Relaxed structures: bilayer Fe3S4

The layers stand free in vacuum.

One layer alone (Fe3S4), relaxed in r2SCAN+rVV10:
7
Lattice="3.3059 0 0 -1.6529 2.863 0 0 0 34.56" pbc="T T F"
S 0 0 18.835
Fe 1.653 0.954 19.984
S 0 1.909 21.482
Fe 1.653 0.954 22.693
S 0 0 23.903
Fe 1.653 0.954 25.403
S 0 1.909 26.551
